Relaxed surfaces of YMoO3 (Pnma)

Miller indices refer to the conventional cell with roughly a = 5.9 Å, b = 8.1 Å, c = 5.5 Å. A slab's termination, or an adsorbate's site, needn't be the most stable one. Unless it was free, the lattice is the bulk crystal's, which may come from another functional.

A (010) slab (8 Mo, 24 O and 8 Y atoms), relaxed in r2SCAN+U:
40
Lattice="5.4317 5.8018 0 -5.4317 5.8018 0 0 0 23.1515" pbc="T T F"
Mo -2.634 3.278 6.56
Mo 2.798 3.277 6.562
O 1.449 1.955 6.841
O -3.722 4.753 6.832
O 1.708 4.752 6.834
O 1.449 7.757 6.84
O -1.806 2.502 8.202
Y 0.225 3.399 8.226
O -1.807 8.304 8.205
Y 0.225 9.2 8.225
Y -2.942 6.27 8.289
Y 2.49 6.27 8.287
O -0.953 5.3 8.356
O 4.476 5.297 8.353
O 0.946 1.774 9.653
O -3.839 4.7 9.679
O 1.594 4.701 9.68
O 0.945 7.575 9.653
Mo 2.631 2.934 10.246
Mo -0.132 5.803 10.216
Mo 5.299 5.803 10.213
Mo 2.63 8.736 10.244
O -1.819 6.948 10.717
O 3.612 6.949 10.715
O -1.154 4.086 10.972
O -1.154 9.889 10.974
O 1.798 3.327 12.085
Y -2.726 5.409 12.092
Y 2.704 5.41 12.087
O 1.8 9.129 12.084
Y -0.251 2.465 12.267
O -4.742 6.2 12.264
O 0.689 6.2 12.268
Y -0.251 8.267 12.268
O -1.512 6.581 13.539
O 3.919 6.576 13.535
Mo -0.086 5.383 13.987
Mo -0.084 11.184 13.985
O -0.571 3.641 14.087
O -0.558 9.441 14.092

A (010) slab with H2O added as an adsorbate (2 H, 8 Mo, 25 O and 8 Y atoms), relaxed in r2SCAN+U with the first 14 atoms held:
43
Lattice="5.4317 5.8018 0 -5.4317 5.8018 0 0 0 23.1515" pbc="T T F"
Mo -2.634 3.278 6.56
Mo 2.798 3.277 6.562
O 1.449 1.955 6.841
O -3.722 4.753 6.832
O 1.708 4.752 6.834
O 1.449 7.757 6.84
O -1.806 2.502 8.202
Y 0.225 3.399 8.226
O -1.807 8.304 8.205
Y 0.225 9.2 8.225
Y -2.942 6.27 8.289
Y 2.49 6.27 8.287
O -0.953 5.3 8.356
O 4.476 5.297 8.353
O 0.972 1.794 9.629
O -3.82 4.641 9.635
O 1.584 4.662 9.592
O 1 7.571 9.679
Mo 2.673 2.971 10.199
Mo -0.056 5.796 10.205
Mo 5.354 5.814 10.212
Mo 2.636 8.725 10.342
O -1.713 6.998 10.762
O -1.101 4.059 10.909
O -1.105 9.883 10.866
O 3.706 6.976 10.951
O 1.862 3.381 12.049
O -4.394 6.345 12.014
Y -2.455 5.415 12.144
Y -0.074 2.46 12.178
Y -0.331 8.245 12.239
O 0.827 6.176 12.28
O 1.659 9.335 12.284
Y 2.953 5.244 12.438
Mo 0.437 10.887 13.556
O -1.321 6.662 13.668
O -1.129 9.643 13.691
O -0.816 3.886 13.808
O 4.496 6.713 13.755
Mo 0.064 5.439 13.987
O 1.989 5.551 14.573
H 4.047 6.93 14.576
H 2.323 5.043 15.318

A (010) slab with H2O added as an adsorbate (2 H, 8 Mo, 25 O and 8 Y atoms), relaxed in r2SCAN+U with the first 14 atoms held:
43
Lattice="5.4317 5.8018 0 -5.4317 5.8018 0 0 0 23.1515" pbc="T T F"
Mo -2.634 3.278 6.56
Mo 2.798 3.277 6.562
O 1.449 1.955 6.841
O -3.722 4.753 6.832
O 1.708 4.752 6.834
O 1.449 7.757 6.84
O -1.806 2.502 8.202
Y 0.225 3.399 8.226
O -1.807 8.304 8.205
Y 0.225 9.2 8.225
Y -2.942 6.27 8.289
Y 2.49 6.27 8.287
O -0.953 5.3 8.356
O 4.476 5.297 8.353
O -3.863 4.677 9.633
O 0.952 7.568 9.646
O 0.962 1.773 9.662
O 1.623 4.704 9.699
Mo -0.14 5.813 10.201
Mo 5.335 5.797 10.234
Mo 2.627 8.751 10.214
Mo 2.64 2.91 10.29
O 3.67 6.992 10.719
O -1.824 6.923 10.789
O -1.141 4.074 10.851
O -1.145 9.885 11.024
Y 2.683 5.442 11.983
O 1.767 3.368 12.128
O 1.814 9.111 12.063
Y -0.283 2.526 12.224
O 0.671 6.189 12.225
Y -2.567 5.316 12.272
O -4.68 6.209 12.323
Y -0.22 8.274 12.323
O -1.077 4.006 13.648
O 3.815 6.579 13.559
O -1.462 6.762 13.646
Mo -0.006 5.557 14.049
Mo -0.088 11.262 14.001
O -0.255 9.464 14.241
H 2.225 7.344 14.454
O 1.303 7.304 14.789
H 0.916 8.207 14.808

A (010) slab with H2O added as an adsorbate (2 H, 8 Mo, 25 O and 8 Y atoms), relaxed in r2SCAN+U with the first 14 atoms held:
43
Lattice="5.4317 5.8018 0 -5.4317 5.8018 0 0 0 23.1515" pbc="T T F"
Mo -2.634 3.278 6.56
Mo 2.798 3.277 6.562
O 1.449 1.955 6.841
O -3.722 4.753 6.832
O 1.708 4.752 6.834
O 1.449 7.757 6.84
O -1.806 2.502 8.202
Y 0.225 3.399 8.226
O -1.807 8.304 8.205
Y 0.225 9.2 8.225
Y -2.942 6.27 8.289
Y 2.49 6.27 8.287
O -0.953 5.3 8.356
O 4.476 5.297 8.353
O 1.006 1.764 9.616
O 1.601 4.648 9.644
O -3.866 4.666 9.633
O 0.959 7.588 9.675
Mo 2.683 2.931 10.194
Mo -0.077 5.79 10.194
Mo 5.328 5.837 10.237
Mo 2.65 8.742 10.248
O -1.757 6.956 10.657
O -1.09 4.051 10.836
O 3.683 7.005 10.939
O -1.176 9.934 10.948
Y -0.189 8.273 12.142
O 1.831 9.157 12.103
O 1.875 3.208 12.194
Y -2.523 5.382 12.166
O 0.839 6.18 12.236
O -4.584 6.307 12.232
Y -0.421 2.538 12.361
Y 2.907 5.395 12.455
H 2.359 2.61 12.795
O -1.529 6.9 13.415
O -1.199 4.205 13.635
O -0.843 9.741 13.73
O 4.227 6.805 13.758
Mo 0.172 11.262 13.909
Mo -0.007 5.665 14.021
O 1.919 5.086 14.498
H 2.329 4.814 15.319

A (010) slab with NH3 added as an adsorbate (3 H, 8 Mo, 1 N, 24 O and 8 Y atoms), relaxed in r2SCAN+U with the first 14 atoms held:
44
Lattice="5.4317 5.8018 0 -5.4317 5.8018 0 0 0 23.1515" pbc="T T F"
Mo -2.634 3.278 6.56
Mo 2.798 3.277 6.562
O 1.449 1.955 6.841
O -3.722 4.753 6.832
O 1.708 4.752 6.834
O 1.449 7.757 6.84
O -1.806 2.502 8.202
Y 0.225 3.399 8.226
O -1.807 8.304 8.205
Y 0.225 9.2 8.225
Y -2.942 6.27 8.289
Y 2.49 6.27 8.287
O -0.953 5.3 8.356
O 4.476 5.297 8.353
O 0.964 1.773 9.63
O -3.83 4.716 9.699
O 1.584 4.704 9.69
O 0.927 7.579 9.665
Mo -0.152 5.793 10.226
Mo 5.293 5.823 10.215
Mo 2.635 8.732 10.231
Mo 2.627 2.94 10.268
O 3.58 6.935 10.654
O -1.814 6.96 10.736
O -1.155 4.069 10.994
O -1.158 9.908 11.032
Y -2.788 5.398 12.044
Y 2.642 5.464 12.05
O 1.811 3.342 12.107
O 1.785 9.104 12.065
O -4.763 6.255 12.224
O 0.608 6.198 12.294
Y -0.236 8.256 12.261
Y -0.256 2.483 12.368
O 3.851 6.631 13.487
O -1.632 6.496 13.568
Mo -0.147 11.105 13.903
Mo -0.124 5.499 14.106
O -0.484 3.728 14.174
O -0.152 9.1 14.381
H 2.231 6.712 14.709
H 0.319 8.527 15.003
N 1.329 6.435 15.104
H 1.399 6.389 16.113

A (010) slab with NH3 added as an adsorbate (3 H, 8 Mo, 1 N, 24 O and 8 Y atoms), relaxed in r2SCAN+U with the first 14 atoms held:
44
Lattice="5.4317 5.8018 0 -5.4317 5.8018 0 0 0 23.1515" pbc="T T F"
Mo -2.634 3.278 6.56
Mo 2.798 3.277 6.562
O 1.449 1.955 6.841
O -3.722 4.753 6.832
O 1.708 4.752 6.834
O 1.449 7.757 6.84
O -1.806 2.502 8.202
Y 0.225 3.399 8.226
O -1.807 8.304 8.205
Y 0.225 9.2 8.225
Y -2.942 6.27 8.289
Y 2.49 6.27 8.287
O -0.953 5.3 8.356
O 4.476 5.297 8.353
O -3.857 4.673 9.63
O 0.949 7.567 9.646
O 0.964 1.776 9.663
O 1.62 4.699 9.694
Mo -0.133 5.81 10.204
Mo 5.342 5.796 10.224
Mo 2.622 8.746 10.223
Mo 2.641 2.916 10.288
O 3.666 6.984 10.71
O -1.808 6.932 10.802
O -1.137 4.067 10.851
O -1.143 9.89 11.008
Y 2.716 5.448 12.01
O 1.784 3.378 12.138
O 1.788 9.106 12.071
Y -0.264 2.507 12.209
O 0.708 6.208 12.233
Y -2.552 5.296 12.272
O -4.639 6.203 12.279
Y -0.256 8.256 12.3
O 3.93 6.605 13.523
O -1.078 3.982 13.638
O -1.437 6.728 13.653
Mo 0.022 5.514 14.038
Mo -0.025 11.228 13.952
O -0.379 9.471 14.194
H 2.278 7.307 14.53
N 1.366 7.2 14.989
H 0.889 8.105 14.964
H 1.564 7.008 15.964

A (010) slab (8 Mo, 24 O and 8 Y atoms), relaxed in r2SCAN+U with the first 14 atoms held:
40
Lattice="5.4317 5.8018 0 -5.4317 5.8018 0 0 0 23.1515" pbc="T T F"
Mo -2.634 3.278 6.56
Mo 2.798 3.277 6.562
O 1.449 1.955 6.841
O -3.722 4.753 6.832
O 1.708 4.752 6.834
O 1.449 7.757 6.84
O -1.806 2.502 8.202
Y 0.225 3.399 8.226
O -1.807 8.304 8.205
Y 0.225 9.2 8.225
Y -2.942 6.27 8.289
Y 2.49 6.27 8.287
O -0.953 5.3 8.356
O 4.476 5.297 8.353
O -3.84 4.664 9.625
O 1.592 4.665 9.626
O 0.956 1.78 9.67
O 0.956 7.582 9.669
Mo -0.089 5.8 10.203
Mo 5.342 5.798 10.202
Mo 2.64 2.935 10.255
Mo 2.641 8.737 10.253
O -1.768 6.952 10.792
O 3.663 6.951 10.789
O -1.129 4.081 10.877
O -1.129 9.883 10.877
O 1.796 3.386 12.111
O 1.797 9.187 12.108
Y -0.217 2.482 12.185
Y -2.524 5.339 12.24
Y 2.908 5.342 12.239
O -4.564 6.219 12.236
O 0.869 6.221 12.238
Y -0.218 8.283 12.187
O -1.287 6.79 13.61
O 4.145 6.791 13.608
O -0.975 3.965 13.698
O -0.973 9.768 13.701
Mo 0.058 5.473 13.915
Mo 0.058 11.277 13.916
